Relaxed structures from a DFT study of these cases:
- a regular Si-Si bond with added F near the interface of SiO2 on Si(001) (model 3)
- a regular Si-Si bond near the interface of SiO2 on Si(001) (model 3)

They can include metastable forms and reference structures, such as a clean host or a free molecule. Learned potentials proposed many of the starting structures, and made any amorphous part.

A periodic cell (FH6O69Si133, charge -1), relaxed in r2SCAN:
209
Lattice="10.8886 0 0 0 10.8886 0 0.5359 0.1607 30.0152" pbc="T T T"
O 2.815 8.211 0.129
O 8.324 2.723 0.238
Si 4.422 4.117 0.641
Si 1.657 7.123 0.59
Si 3.936 9.334 0.606
Si 1.291 1.331 0.714
Si 9.153 9.122 0.737
Si 7.258 1.582 0.779
Si 9.431 3.801 0.826
Si 7.463 7.402 0.757
Si 2.824 5.427 1.826
Si 2.838 0.057 1.947
Si 5.583 8.233 1.926
Si 8.329 5.544 1.963
Si 0.103 8.229 1.963
Si 5.692 2.788 2.067
Si 8.314 10.864 2.092
Si 0.048 2.653 2.172
Si 4.229 6.78 3.242
Si 4.236 1.399 3.32
Si 1.5 4.112 3.314
Si 1.473 9.589 3.332
Si 6.999 4.185 3.399
Si 9.726 6.811 3.369
Si 6.851 9.583 3.398
Si 9.643 1.29 3.509
Si 2.865 8.17 4.621
Si 2.868 2.757 4.679
Si 0.175 5.454 4.731
Si 5.566 5.49 4.708
Si 8.292 8.188 4.681
Si 5.543 0.057 4.757
Si 8.307 2.757 4.755
Si 0.164 10.871 4.797
Si 1.519 1.395 6.078
Si 6.929 1.409 6.102
Si 4.223 4.111 6.061
Si 9.696 4.093 6.092
Si 1.535 6.835 6.057
Si 6.94 6.84 6.067
Si 4.188 9.529 6.051
Si 9.653 9.52 6.091
Si 5.574 2.765 7.443
Si 2.878 5.471 7.433
Si 8.307 5.461 7.413
Si 0.145 8.17 7.423
Si 5.574 8.197 7.424
Si 2.85 10.897 7.425
Si 8.312 10.917 7.435
Si 0.156 2.732 7.454
Si 4.215 1.379 8.765
Si 9.676 1.375 8.822
Si 1.517 4.1 8.792
Si 6.957 4.111 8.797
Si 4.235 6.829 8.811
Si 9.673 6.813 8.769
Si 1.49 9.54 8.794
Si 6.942 9.557 8.778
Si 2.875 2.728 10.143
Si 11.032 5.459 10.125
Si 8.298 8.166 10.114
Si 5.578 10.932 10.114
Si 8.31 2.756 10.171
Si 5.612 5.47 10.167
Si 2.86 8.193 10.163
Si 11.026 10.878 10.177
Si 1.536 1.356 11.506
Si 6.91 1.39 11.503
Si 4.248 4.089 11.501
Si 9.686 4.135 11.515
Si 1.487 6.804 11.504
Si 6.975 6.828 11.539
Si 9.631 9.495 11.502
Si 4.246 9.581 11.486
Si 11.047 2.733 12.804
Si 2.901 5.46 12.837
Si 5.603 8.23 12.844
Si 8.239 10.863 12.809
Si 5.593 2.768 12.914
Si 8.348 5.489 12.934
Si 10.98 8.124 12.865
Si 2.904 10.896 12.891
Si 9.655 1.325 14.041
Si 1.451 9.524 14.126
Si 1.55 4.063 14.155
Si 4.246 6.878 14.179
Si 4.268 1.374 14.289
Si 6.966 4.143 14.288
Si 6.931 9.541 14.286
Si 9.672 6.833 14.392
Si 10.574 10.469 15.3
Si 8.352 2.646 15.471
Si 2.745 8.134 15.489
Si 2.976 2.833 15.602
Si 11.082 5.334 15.578
Si 5.672 5.65 15.588
Si 8.238 8.213 15.746
Si 5.584 10.882 15.689
O 0.321 0.314 16.65
Si 10.079 3.562 16.736
Si 4.151 4.463 16.78
Si 3.931 9.601 16.824
Si 7.284 1.15 16.936
O 2.171 2.116 16.853
Si 1.771 6.469 16.89
Si 0.632 1.771 17.24
Si 6.752 7.03 17.199
O 2.981 5.467 17.354
O 8.447 0.122 17.498
H 3.015 10.544 17.519
Si 8.89 9.441 17.556
O 4.958 3.888 18.077
H 9.666 3.982 18.091
O 10.347 8.954 18.121
O 6.761 1.978 18.244
O 1.136 6.978 18.304
Si 5.229 8.48 18.352
O 0.501 1.602 18.835
Si 6.258 3.376 18.875
O 7.484 4.444 18.927
O 9.498 6.452 18.859
Si 10.679 7.581 18.947
F 8.062 8.966 18.888
Si 7.916 6.028 19.07
O 5.686 9.835 19.201
O 4.64 7.468 19.52
Si 10.906 1.21 20.295
O 5.74 3.103 20.373
O 9.288 1.042 20.472
O 11.009 8.004 20.479
O 7.702 6.341 20.678
Si 5.544 10.336 20.728
O 0.663 10.66 20.716
O 4.621 0.758 20.888
O 3.163 2.884 21.081
Si 4.482 7.599 21.128
O 0.512 2.423 21.22
Si 4.659 2.324 21.276
O 6.998 10.723 21.305
Si 10.913 9.335 21.393
O 2.972 7.154 21.508
Si 8.542 0.125 21.592
O 1.505 4.838 21.623
O 4.827 9.13 21.558
O 9.342 9.611 21.697
Si 1.759 3.228 21.826
O 5.484 6.629 21.942
Si 7 6.11 22.119
Si 2.306 5.996 22.414
O 7.01 4.55 22.592
O 5.194 2.562 22.794
O 0.803 9.09 22.786
O 8.672 0.897 23.004
O 3.507 5.213 23.17
O 7.683 6.966 23.327
O 1.764 2.741 23.362
Si 6.237 3.52 23.583
O 1.383 6.654 23.562
H 2.279 3.223 24.015
Si 0.662 8.031 23.99
O 10.008 7.704 24.247
O 7.246 2.575 24.42
Si 8.107 1.206 24.47
O 5.428 4.403 24.681
Si 3.996 5.135 24.694
Si 8.554 7.206 24.667
O 7.196 10.828 24.955
O 4.103 6.607 25.332
O 1.302 8.632 25.331
O 9.378 1.452 25.447
O 2.853 4.228 25.411
O 8.679 5.804 25.491
O 7.944 8.362 25.64
O 5.44 8.873 25.771
H 2.839 10.581 25.836
Si 6.903 9.569 25.936
O 0.784 2.729 26.194
Si 4.558 7.685 26.449
Si 2.142 9.444 26.445
Si 10.17 2.245 26.607
Si 2.073 3.578 26.666
O 9.338 3.603 26.947
Si 8.964 5.184 26.959
O 3.239 8.396 27.066
O 3.132 2.596 27.388
O 5.293 4.162 27.43
O 6.983 10.178 27.445
O 1.674 4.797 27.637
O 10.202 6.018 27.632
O 5.41 6.848 27.558
O 1.129 10 27.579
O 5.417 1.45 27.72
O 10.331 1.191 27.836
O 7.616 5.366 27.83
Si 4.6 2.811 28.026
Si 6.034 5.452 28.109
Si 6.178 0.231 28.489
Si 0.574 5.548 28.547
Si 11.023 10.801 28.569
O 9.928 9.763 29.175
O 1.344 6.765 29.283
H 7.721 7.319 29.338
O 5.101 10.194 29.272
O 7.217 0.93 29.499
O 4.471 3.09 29.616
O 10.884 4.475 29.595
O 5.785 5.359 29.713
H 2.362 2.441 29.75
O 0.934 0.411 29.877

A periodic cell (FH6O69Si133, net moment 1 μB), relaxed in r2SCAN:
209
Lattice="10.8886 0 0 0 10.8886 0 0.5359 0.1607 30.0152" pbc="T T T"
O 2.811 8.205 0.134
O 8.321 2.719 0.239
Si 4.413 4.111 0.639
Si 1.652 7.117 0.587
Si 3.931 9.329 0.605
Si 1.285 1.322 0.713
Si 9.145 9.115 0.732
Si 7.254 1.577 0.775
Si 9.43 3.795 0.821
Si 7.456 7.395 0.753
Si 2.819 5.422 1.826
Si 2.832 0.051 1.948
Si 5.579 8.226 1.924
Si 8.324 5.538 1.957
Si 0.096 8.223 1.958
Si 5.687 2.783 2.063
Si 8.309 10.858 2.088
Si 0.045 2.649 2.17
Si 4.224 6.774 3.239
Si 4.231 1.394 3.316
Si 1.496 4.108 3.312
Si 1.465 9.583 3.329
Si 6.994 4.18 3.393
Si 9.72 6.805 3.364
Si 6.846 9.579 3.394
Si 9.638 1.283 3.505
Si 2.859 8.165 4.615
Si 2.863 2.751 4.674
Si 8.301 2.751 4.748
Si 0.17 5.45 4.726
Si 5.561 5.484 4.703
Si 8.286 8.182 4.676
Si 5.538 0.052 4.752
Si 0.155 10.863 4.796
Si 4.182 9.524 6.044
Si 1.512 1.388 6.071
Si 6.923 1.404 6.095
Si 4.217 4.105 6.056
Si 9.69 4.087 6.084
Si 1.529 6.83 6.051
Si 6.934 6.834 6.061
Si 9.643 9.512 6.09
Si 0.149 2.725 7.444
Si 5.569 2.76 7.436
Si 2.872 5.466 7.427
Si 8.302 5.454 7.406
Si 0.139 8.161 7.417
Si 5.566 8.192 7.416
Si 2.844 10.892 7.417
Si 8.3 10.912 7.432
Si 4.206 1.375 8.756
Si 9.668 1.372 8.813
Si 1.512 4.09 8.782
Si 6.95 4.107 8.79
Si 4.231 6.823 8.803
Si 9.668 6.801 8.766
Si 1.485 9.533 8.783
Si 6.927 9.553 8.777
Si 2.874 2.727 10.137
Si 11.028 5.442 10.117
Si 8.289 8.158 10.103
Si 5.561 10.929 10.113
Si 8.302 2.749 10.164
Si 5.607 5.465 10.16
Si 2.853 8.186 10.153
Si 11.023 10.875 10.162
Si 1.53 1.35 11.493
Si 6.893 1.393 11.493
Si 4.245 4.086 11.498
Si 9.677 4.126 11.514
Si 1.492 6.782 11.486
Si 6.97 6.824 11.531
Si 9.627 9.492 11.479
Si 4.231 9.571 11.487
Si 11.06 2.734 12.798
Si 2.903 5.454 12.84
Si 10.964 8.092 12.827
Si 5.598 8.223 12.836
Si 8.216 10.849 12.782
Si 5.585 2.768 12.918
Si 8.34 5.486 12.929
Si 2.897 10.907 12.89
Si 9.587 1.367 14.003
Si 1.479 9.44 14.084
Si 1.555 4.061 14.167
Si 4.252 6.873 14.18
Si 4.265 1.376 14.303
Si 6.96 4.153 14.291
Si 6.92 9.539 14.278
Si 9.68 6.816 14.382
Si 10.72 10.618 15.179
Si 8.341 2.67 15.494
Si 2.767 8.12 15.515
Si 2.994 2.851 15.619
Si 11.094 5.338 15.59
Si 5.696 5.677 15.602
Si 8.253 8.217 15.721
Si 5.591 10.885 15.695
O 0.392 0.347 16.575
Si 10.084 3.573 16.75
Si 4.178 4.476 16.796
Si 3.937 9.613 16.834
Si 7.292 1.154 16.945
O 2.191 2.161 16.893
Si 1.786 6.464 16.912
Si 6.781 7.062 17.219
Si 0.651 1.797 17.25
O 2.996 5.464 17.373
O 8.484 0.123 17.456
H 3.014 10.56 17.514
Si 8.899 9.443 17.576
O 4.989 3.88 18.074
H 9.675 3.978 18.109
O 10.363 8.958 18.1
O 6.795 1.975 18.262
O 1.155 6.99 18.317
Si 5.237 8.508 18.369
O 0.466 1.521 18.812
Si 6.283 3.376 18.891
O 7.502 4.456 18.915
O 9.517 6.468 18.861
F 8.071 8.983 18.894
Si 10.699 7.596 18.96
Si 7.941 6.034 19.093
O 5.697 9.863 19.203
O 4.663 7.478 19.52
Si 10.904 1.214 20.307
O 5.763 3.112 20.382
O 9.288 1.051 20.487
O 11.017 8.036 20.481
O 7.721 6.339 20.691
Si 5.548 10.356 20.74
O 0.671 10.681 20.757
O 4.624 0.777 20.887
O 3.179 2.912 21.068
Si 4.494 7.609 21.133
O 0.527 2.471 21.152
Si 4.667 2.342 21.284
O 7.003 10.735 21.31
Si 10.918 9.351 21.424
O 2.984 7.168 21.504
Si 8.544 0.137 21.615
O 1.517 4.866 21.606
O 4.832 9.143 21.553
O 9.343 9.62 21.709
Si 1.767 3.256 21.803
O 5.499 6.639 21.936
Si 7.01 6.113 22.136
Si 2.319 6.01 22.417
O 7.014 4.553 22.602
O 5.197 2.573 22.801
O 0.806 9.093 22.809
O 8.673 0.91 23.019
O 3.518 5.221 23.167
O 1.746 2.748 23.329
O 7.691 6.973 23.334
Si 6.239 3.527 23.6
O 1.397 6.662 23.565
H 2.25 3.214 24.003
Si 0.667 8.029 24.012
O 10.015 7.693 24.256
O 7.242 2.577 24.435
Si 8.1 1.207 24.488
O 5.427 4.412 24.69
Si 3.989 5.134 24.699
Si 8.559 7.205 24.681
O 7.186 10.825 24.953
O 4.082 6.601 25.346
O 2.843 4.213 25.394
O 1.304 8.627 25.353
O 9.369 1.441 25.467
O 8.671 5.8 25.499
O 7.951 8.366 25.646
O 5.44 8.859 25.764
H 2.837 10.584 25.843
Si 6.898 9.564 25.937
O 0.778 2.721 26.188
Si 4.555 7.681 26.455
Si 2.147 9.447 26.46
Si 10.168 2.241 26.617
Si 2.066 3.572 26.658
O 9.338 3.6 26.954
Si 8.958 5.18 26.967
O 3.247 8.403 27.08
O 3.124 2.594 27.385
O 5.285 4.159 27.433
O 6.972 10.174 27.445
O 1.667 4.796 27.623
O 10.194 6.017 27.64
O 5.411 6.844 27.561
O 1.135 10.002 27.596
O 5.408 1.447 27.723
O 7.611 5.357 27.839
O 10.335 1.194 27.851
Si 4.591 2.808 28.026
Si 6.028 5.447 28.111
Si 6.17 0.229 28.489
Si 0.572 5.544 28.543
Si 11.019 10.796 28.578
O 9.919 9.755 29.172
O 1.344 6.758 29.281
H 7.712 7.313 29.335
O 5.095 10.194 29.277
O 7.212 0.926 29.499
O 4.458 3.085 29.618
O 10.89 4.468 29.596
H 2.352 2.42 29.737
O 5.777 5.355 29.718
O 0.914 0.395 29.901

A periodic cell (FH6O69Si133, charge +1), relaxed in r2SCAN:
209
Lattice="10.8886 0 0 0 10.8886 0 0.5359 0.1607 30.0152" pbc="T T T"
O 2.793 8.166 0.141
O 8.316 2.675 0.233
Si 1.638 7.078 0.592
Si 3.909 9.292 0.606
Si 1.257 1.267 0.725
Si 4.367 4.077 0.651
Si 7.424 7.346 0.725
Si 9.109 9.064 0.701
Si 7.235 1.549 0.769
Si 9.431 3.748 0.806
Si 2.784 5.383 1.836
Si 8.299 5.487 1.92
Si 0.055 8.175 1.937
Si 5.554 8.175 1.905
Si 2.806 10.889 1.95
Si 5.653 2.735 2.049
Si 8.277 10.804 2.064
Si 10.921 2.61 2.172
Si 4.197 6.729 3.223
Si 4.205 1.341 3.305
Si 1.467 4.064 3.314
Si 9.684 6.747 3.338
Si 1.427 9.526 3.309
Si 6.969 4.13 3.362
Si 6.815 9.523 3.372
Si 9.613 1.224 3.476
Si 2.819 8.105 4.59
Si 8.24 8.11 4.647
Si 2.828 2.69 4.659
Si 8.265 2.686 4.712
Si 0.123 5.393 4.71
Si 5.528 5.422 4.669
Si 5.501 10.875 4.731
Si 0.114 10.796 4.773
Si 1.472 1.319 6.043
Si 4.187 4.047 6.022
Si 1.488 6.77 6.023
Si 6.887 6.759 6.034
Si 9.595 9.436 6.05
Si 4.138 9.458 6.016
Si 6.888 1.339 6.062
Si 9.645 4.015 6.055
Si 10.988 2.645 7.41
Si 5.528 2.692 7.396
Si 2.829 5.398 7.385
Si 8.244 5.366 7.373
Si 5.509 8.109 7.382
Si 10.972 8.088 7.38
Si 2.795 10.817 7.385
Si 8.251 10.825 7.388
Si 4.163 1.308 8.704
Si 1.473 4.014 8.726
Si 9.611 6.715 8.713
Si 1.418 9.463 8.743
Si 6.874 9.463 8.728
Si 9.62 1.27 8.766
Si 6.904 4.014 8.771
Si 4.166 6.751 8.777
Si 10.965 5.344 10.045
Si 5.501 10.839 10.044
Si 2.824 2.649 10.082
Si 8.244 2.606 10.124
Si 5.548 5.384 10.118
Si 2.753 8.107 10.113
Si 8.24 8.071 10.052
Si 10.972 10.799 10.143
Si 4.19 3.994 11.445
Si 9.654 3.974 11.42
Si 1.376 6.694 11.435
Si 9.574 9.396 11.444
Si 4.123 9.529 11.403
Si 6.84 1.234 11.463
Si 1.484 1.291 11.461
Si 6.919 6.742 11.473
Si 2.788 5.354 12.738
Si 5.491 8.179 12.698
Si 5.516 2.618 12.833
Si 11.032 2.652 12.8
Si 8.302 5.306 12.778
Si 10.842 7.973 12.824
Si 8.148 10.677 12.792
Si 2.835 10.866 12.872
Si 9.516 1.262 13.968
Si 4.147 6.793 13.976
Si 1.432 9.329 14.02
Si 6.926 3.971 14.127
Si 1.519 4.023 14.185
Si 4.214 1.335 14.323
Si 9.53 6.601 14.314
Si 6.78 9.366 14.263
Si 10.857 10.692 15.145
Si 5.798 5.711 15.221
Si 7.518 7.369 15.418
Si 2.821 8.098 15.426
Si 8.352 2.615 15.465
Si 11.074 5.337 15.615
Si 3.084 2.965 15.652
Si 5.594 10.867 15.698
F 9.716 9.558 16.041
O 0.682 0.49 16.396
Si 10.086 3.55 16.75
Si 4.323 4.71 16.757
Si 3.992 9.552 16.817
Si 1.802 6.565 16.863
Si 7.264 1.211 16.982
O 2.3 2.388 17.011
Si 0.773 1.879 17.254
O 3.068 5.619 17.314
H 3.024 10.436 17.524
O 8.385 0.145 17.628
Si 8.899 9.509 17.637
Si 7.391 7.78 17.723
H 9.608 3.909 18.102
O 5.119 4.182 18.064
O 6.838 2.201 18.208
O 1.214 7.27 18.219
Si 5.371 8.694 18.458
O 10.199 9.101 18.491
O 0.48 1.344 18.731
Si 6.381 3.607 18.884
O 7.581 4.723 18.925
O 9.799 6.47 19.129
Si 10.852 7.716 19.128
O 5.76 10.09 19.237
Si 8.188 6.196 19.323
O 4.816 7.632 19.577
Si 11.01 1.324 20.293
O 5.872 3.288 20.367
O 9.403 1.205 20.553
O 0.43 8.183 20.596
Si 5.633 10.539 20.793
O 4.704 0.95 20.911
O 0.67 2.714 20.862
O 7.941 6.411 20.908
O 0.8 10.87 20.918
O 3.294 3.122 20.999
Si 4.633 7.755 21.195
Si 4.759 2.526 21.267
O 7.113 10.892 21.303
O 1.626 5.071 21.523
Si 11.053 9.503 21.521
Si 8.656 0.248 21.642
O 3.122 7.336 21.559
O 4.971 9.294 21.599
O 9.439 9.711 21.622
Si 1.848 3.454 21.669
O 5.622 6.752 21.969
Si 7.104 6.205 22.288
Si 2.419 6.16 22.419
O 7.092 4.646 22.733
O 5.252 2.709 22.791
O 0.803 9.254 22.969
O 8.766 0.929 23.088
O 1.705 2.876 23.161
O 3.577 5.315 23.175
O 1.471 6.789 23.55
O 7.712 7.09 23.488
Si 6.283 3.591 23.673
H 2.169 3.282 23.902
Si 0.716 8.102 24.1
O 10.085 7.687 24.349
Si 8.107 1.2 24.532
O 7.253 2.576 24.465
Si 3.981 5.149 24.725
O 5.43 4.443 24.753
Si 8.624 7.252 24.815
O 7.182 10.808 24.937
O 2.814 4.189 25.331
O 4.032 6.591 25.428
O 1.364 8.639 25.454
O 9.335 1.403 25.556
O 8.679 5.818 25.577
O 5.504 8.791 25.734
O 8.055 8.426 25.777
H 2.869 10.629 25.911
Si 6.918 9.567 25.959
O 0.762 2.688 26.136
Si 4.589 7.675 26.492
Si 2.209 9.482 26.543
Si 2.035 3.561 26.607
Si 10.176 2.224 26.657
O 9.366 3.592 26.994
Si 8.95 5.16 27.033
O 3.334 8.46 27.145
O 3.086 2.597 27.357
O 6.926 10.198 27.449
O 5.238 4.157 27.454
O 1.613 4.792 27.55
O 5.446 6.836 27.59
O 5.351 1.445 27.737
O 10.153 6.017 27.728
O 1.198 10.017 27.686
O 10.384 1.196 27.899
O 7.59 5.28 27.887
Si 4.535 2.806 28.032
Si 6.01 5.419 28.145
Si 6.12 0.232 28.498
Si 0.568 5.507 28.55
Si 11.012 10.77 28.624
O 9.891 9.709 29.141
O 1.366 6.707 29.275
H 7.667 7.276 29.308
O 5.061 10.182 29.288
O 7.178 0.923 29.491
O 4.375 3.077 29.622
O 10.929 4.402 29.598
H 2.299 2.295 29.675
O 5.741 5.325 29.747
O 0.821 0.324 30.011

A periodic cell (FH6O69Si133, charge -1), relaxed in r2SCAN:
209
Lattice="10.8886 0 0 0 10.8886 0 0.5359 0.1607 30.0152" pbc="T T T"
O 2.797 8.218 0.136
O 8.287 2.732 0.238
Si 4.366 4.088 0.616
Si 1.653 7.121 0.602
Si 3.917 9.338 0.613
Si 1.256 1.284 0.675
Si 9.126 9.088 0.735
Si 7.23 1.576 0.763
Si 7.421 7.392 0.761
Si 9.392 3.792 0.863
Si 2.8 5.42 1.826
Si 2.807 0.059 1.946
Si 5.552 8.233 1.931
Si 5.637 2.765 2.041
Si 8.277 5.539 1.972
Si 0.072 8.213 1.962
Si 8.287 10.856 2.067
Si 10.91 2.618 2.156
Si 4.188 6.786 3.239
Si 4.19 1.403 3.32
Si 1.455 4.108 3.295
Si 1.424 9.597 3.323
Si 6.929 4.183 3.38
Si 9.679 6.812 3.367
Si 6.815 9.598 3.385
Si 9.599 1.282 3.5
Si 2.818 8.183 4.608
Si 5.503 0.068 4.746
Si 2.821 2.772 4.671
Si 8.255 2.765 4.729
Si 0.131 5.457 4.715
Si 5.516 5.5 4.701
Si 8.248 8.204 4.668
Si 0.113 10.873 4.797
Si 1.48 6.853 6.039
Si 6.887 6.866 6.045
Si 4.136 9.551 6.034
Si 1.462 1.416 6.062
Si 6.877 1.433 6.088
Si 4.165 4.135 6.055
Si 9.637 4.11 6.068
Si 9.591 9.534 6.091
Si 2.799 0.039 7.402
Si 8.248 0.056 7.428
Si 5.524 2.796 7.428
Si 10.986 2.759 7.434
Si 2.822 5.504 7.424
Si 8.252 5.492 7.382
Si 5.521 8.226 7.405
Si 10.98 8.186 7.41
Si 4.151 1.421 8.743
Si 9.608 1.417 8.802
Si 1.455 4.132 8.773
Si 6.898 4.164 8.773
Si 9.61 6.832 8.751
Si 4.178 6.874 8.793
Si 1.428 9.581 8.765
Si 6.862 9.598 8.774
Si 5.494 0.096 10.111
Si 2.823 2.777 10.127
Si 8.245 2.811 10.145
Si 5.551 5.518 10.149
Si 10.963 5.477 10.11
Si 2.798 8.248 10.134
Si 8.241 8.207 10.081
Si 10.977 10.937 10.147
Si 1.43 6.841 11.444
Si 9.572 9.561 11.446
Si 1.473 1.419 11.494
Si 6.818 1.484 11.466
Si 4.183 4.145 11.491
Si 9.63 4.151 11.523
Si 6.912 6.889 11.507
Si 4.137 9.656 11.492
Si 8.154 10.943 12.715
Si 11.016 2.771 12.844
Si 2.816 5.515 12.807
Si 10.918 8.16 12.777
Si 5.526 8.307 12.787
Si 2.805 0.108 12.933
Si 5.507 2.829 12.93
Si 8.279 5.529 12.889
Si 9.542 1.359 14.02
Si 4.185 6.931 14.099
Si 1.372 9.505 14.101
Si 1.511 4.141 14.21
Si 6.843 9.672 14.18
Si 6.896 4.221 14.271
Si 9.615 6.9 14.285
Si 4.158 1.493 14.371
Si 10.811 10.802 15.376
Si 8.331 2.754 15.455
Si 5.697 5.85 15.51
Si 2.781 8.238 15.454
Si 8.178 8.32 15.521
Si 11.036 5.48 15.57
Si 5.552 0.117 15.678
Si 3.015 3.076 15.753
O 0.976 0.987 16.043
Si 10.024 3.732 16.754
Si 4.22 4.74 16.841
Si 1.758 6.644 16.846
Si 4.022 9.626 16.846
Si 7.256 1.29 16.93
Si 9.314 9.808 16.894
Si 7.012 7.03 17.016
Si 0.756 2.086 17.213
O 2.27 2.687 17.219
O 8.325 0.136 17.438
O 2.98 5.693 17.387
H 3.094 10.52 17.607
H 9.507 4.111 18.084
O 5.024 4.167 18.148
O 6.861 2.255 18.205
O 1.039 7.301 18.155
Si 5.484 8.437 18.2
O 9.88 8.993 18.218
O 11.197 1.245 18.531
Si 6.302 3.593 18.945
Si 10.614 7.749 18.966
O 6.035 9.771 19.063
O 7.435 4.748 19.18
O 9.661 6.438 19.175
O 4.794 7.471 19.367
Si 8.204 6.057 19.769
F 7.458 7.478 19.834
Si 10.947 1.304 20.119
O 5.789 3.128 20.4
O 11.123 8.266 20.419
O 9.366 1.25 20.503
O 4.712 0.686 20.634
O 0.685 2.693 20.616
Si 5.744 10.32 20.555
O 0.748 10.883 20.806
Si 4.771 7.559 20.98
O 3.257 2.806 21.089
Si 4.74 2.206 21.205
O 7.097 10.902 21.197
O 1.752 4.975 21.34
O 8.312 5.773 21.375
O 5.155 9.077 21.426
Si 10.983 9.526 21.413
O 3.254 7.226 21.458
Si 8.608 0.306 21.586
Si 1.811 3.355 21.552
O 5.763 6.496 21.708
O 9.406 9.791 21.678
Si 2.473 6.082 22.268
Si 7.088 5.904 22.426
O 5.254 2.256 22.75
O 0.788 9.189 22.832
O 8.641 1.035 23.028
O 6.818 4.423 23.003
O 1.431 2.905 23.057
O 3.572 5.244 23.124
O 1.435 6.714 23.333
O 7.5 6.901 23.643
Si 6.043 3.238 23.763
H 1.759 3.39 23.821
Si 0.65 7.997 23.913
O 9.996 7.599 24.143
Si 8.082 1.113 24.53
O 7.056 2.353 24.658
Si 3.847 5.022 24.685
O 5.014 3.928 24.804
Si 8.606 7.133 24.795
O 7.321 10.613 24.909
O 2.493 4.361 25.3
O 1.265 8.474 25.323
O 4.197 6.437 25.367
O 9.342 1.395 25.508
O 8.799 5.706 25.554
O 5.541 8.722 25.747
H 2.775 10.469 25.745
O 8.097 8.272 25.847
Si 6.981 9.447 25.98
O 0.746 2.651 26.208
Si 4.609 7.581 26.435
Si 2.125 9.327 26.395
Si 2.005 3.568 26.621
Si 10.147 2.17 26.665
Si 9.013 5.121 27.041
O 3.273 8.318 26.987
O 9.345 3.529 27.064
O 3.203 2.649 27.182
O 5.401 4.141 27.438
O 6.955 10.162 27.441
O 5.436 6.817 27.611
O 1.139 9.894 27.556
O 5.386 1.432 27.717
O 1.674 4.688 27.725
O 10.244 5.976 27.683
O 10.347 1.1 27.869
O 7.669 5.371 27.895
Si 4.606 2.825 27.961
Si 6.083 5.432 28.154
Si 6.155 0.221 28.48
Si 0.604 5.511 28.603
Si 11.04 10.691 28.564
O 9.927 9.67 29.16
O 1.385 6.749 29.278
H 7.671 7.335 29.34
O 5.084 10.193 29.279
O 7.206 0.929 29.474
O 4.365 3.126 29.542
H 2.285 2.363 29.656
O 10.891 4.49 29.683
O 5.798 5.324 29.749
O 0.951 0.286 29.88
